Relaxed crystal structures

La6Co13Bi (I4/mcm), relaxed in r2SCAN:
{"group": "I4/mcm", "cell": {"a": 7.997, "c": 23.962}, "sites": [["La", "8f", 0, 0, 0.1011], ["La", "16l", 0.154, 0.654, 0.1805], ["Co", "4d", 0, 0.5, 0], ["Co", "16k", 0.0636, 0.2108, 0], ["Co", "16l", 0.1132, 0.6132, 0.4146], ["Co", "16l", 0.1788, 0.6788, 0.0539], ["Bi", "4a", 0, 0, 0.25]]}

La6Co13In (I4/mcm), relaxed in r2SCAN:
{"group": "I4/mcm", "cell": {"a": 7.927, "c": 24.284}, "sites": [["La", "8f", 0, 0, 0.1035], ["La", "16l", 0.1583, 0.6583, 0.1824], ["Co", "4d", 0, 0.5, 0], ["Co", "16k", 0.0641, 0.209, 0], ["Co", "16l", 0.112, 0.612, 0.4147], ["Co", "16l", 0.1794, 0.6794, 0.0544], ["In", "4a", 0, 0, 0.25]]}

La6Co13Sb (I4/mcm), relaxed in r2SCAN:
{"group": "I4/mcm", "cell": {"a": 7.976, "c": 23.826}, "sites": [["La", "8f", 0, 0, 0.1024], ["La", "16l", 0.1554, 0.6554, 0.1825], ["Co", "4d", 0, 0.5, 0], ["Co", "16k", 0.0636, 0.2104, 0], ["Co", "16l", 0.1129, 0.6129, 0.4139], ["Co", "16l", 0.1789, 0.6789, 0.0546], ["Sb", "4a", 0, 0, 0.25]]}

Ca6Co9Ni4Sb (I4/mcm), relaxed in r2SCAN:
{"group": "I4/mcm", "cell": {"a": 7.819, "c": 23.749}, "sites": [["Ca", "8f", 0, 0, 0.1042], ["Ca", "16l", 0.1608, 0.6608, 0.1823], ["Co", "4d", 0, 0.5, 0], ["Co", "16k", 0.0667, 0.2071, 0], ["Ni", "16l", 0.1167, 0.6167, 0.4113], ["Co", "16l", 0.1769, 0.6769, 0.0565], ["Sb", "4a", 0, 0, 0.25]]}

La6Co13Sn (I4/mcm), relaxed in r2SCAN:
{"group": "I4/mcm", "cell": {"a": 7.942, "c": 24.137}, "sites": [["La", "8f", 0, 0, 0.1031], ["La", "16l", 0.1572, 0.6572, 0.1831], ["Co", "4d", 0, 0.5, 0], ["Co", "16k", 0.064, 0.2094, 0], ["Co", "16l", 0.1123, 0.6123, 0.4143], ["Co", "16l", 0.1792, 0.6792, 0.0546], ["Sn", "4a", 0, 0, 0.25]]}

Ca6Co9Ni4Pb (I4/mcm), relaxed in r2SCAN:
{"group": "I4/mcm", "cell": {"a": 7.82, "c": 24.119}, "sites": [["Ca", "8f", 0, 0, 0.1029], ["Ca", "16l", 0.166, 0.666, 0.1807], ["Co", "4d", 0, 0.5, 0], ["Co", "16k", 0.0673, 0.2069, 0], ["Ni", "16l", 0.1157, 0.6157, 0.4133], ["Co", "16l", 0.1767, 0.6767, 0.0556], ["Pb", "4a", 0, 0, 0.25]]}

Ca4La2Co9Ni4Sb (I4/mcm), relaxed in r2SCAN:
{"group": "I4/mcm", "cell": {"a": 7.869, "c": 24.014}, "sites": [["La", "8f", 0, 0, 0.1043], ["Ca", "16l", 0.1579, 0.6579, 0.1831], ["Co", "4d", 0, 0.5, 0], ["Co", "16k", 0.0678, 0.2102, 0], ["Ni", "16l", 0.1159, 0.6159, 0.4117], ["Co", "16l", 0.1769, 0.6769, 0.0561], ["Sb", "4a", 0, 0, 0.25]]}

La6Mn4Co9Sb (I4/mcm), relaxed in r2SCAN:
{"group": "I4/mcm", "cell": {"a": 8.218, "c": 23.547}, "sites": [["La", "8f", 0, 0, 0.102], ["La", "16l", 0.1628, 0.6628, 0.1849], ["Co", "4d", 0, 0.5, 0], ["Co", "16k", 0.0713, 0.2038, 0], ["Mn", "16l", 0.1185, 0.6185, 0.4118], ["Co", "16l", 0.1753, 0.6753, 0.0546], ["Sb", "4a", 0, 0, 0.25]]}

K4Ca2Co9Ni4Sb (I4/mcm), relaxed in r2SCAN:
{"group": "I4/mcm", "cell": {"a": 7.867, "c": 26.605}, "sites": [["Ca", "8f", 0, 0, 0.0983], ["K", "16l", 0.1606, 0.6606, 0.1835], ["Co", "4d", 0, 0.5, 0], ["Co", "16k", 0.0652, 0.2036, 0], ["Ni", "16l", 0.1152, 0.6152, 0.4254], ["Co", "16l", 0.1762, 0.6762, 0.0513], ["Sb", "4a", 0, 0, 0.25]]}

La6Co13Pb (I4/mcm), relaxed in r2SCAN:
{"group": "I4/mcm", "cell": {"a": 7.952, "c": 24.225}, "sites": [["La", "8f", 0, 0, 0.1023], ["La", "16l", 0.1561, 0.6561, 0.1821], ["Co", "4d", 0, 0.5, 0], ["Co", "16k", 0.0639, 0.2096, 0], ["Co", "16l", 0.1123, 0.6123, 0.4146], ["Co", "16l", 0.1792, 0.6792, 0.0543], ["Pb", "4a", 0, 0, 0.25]]}
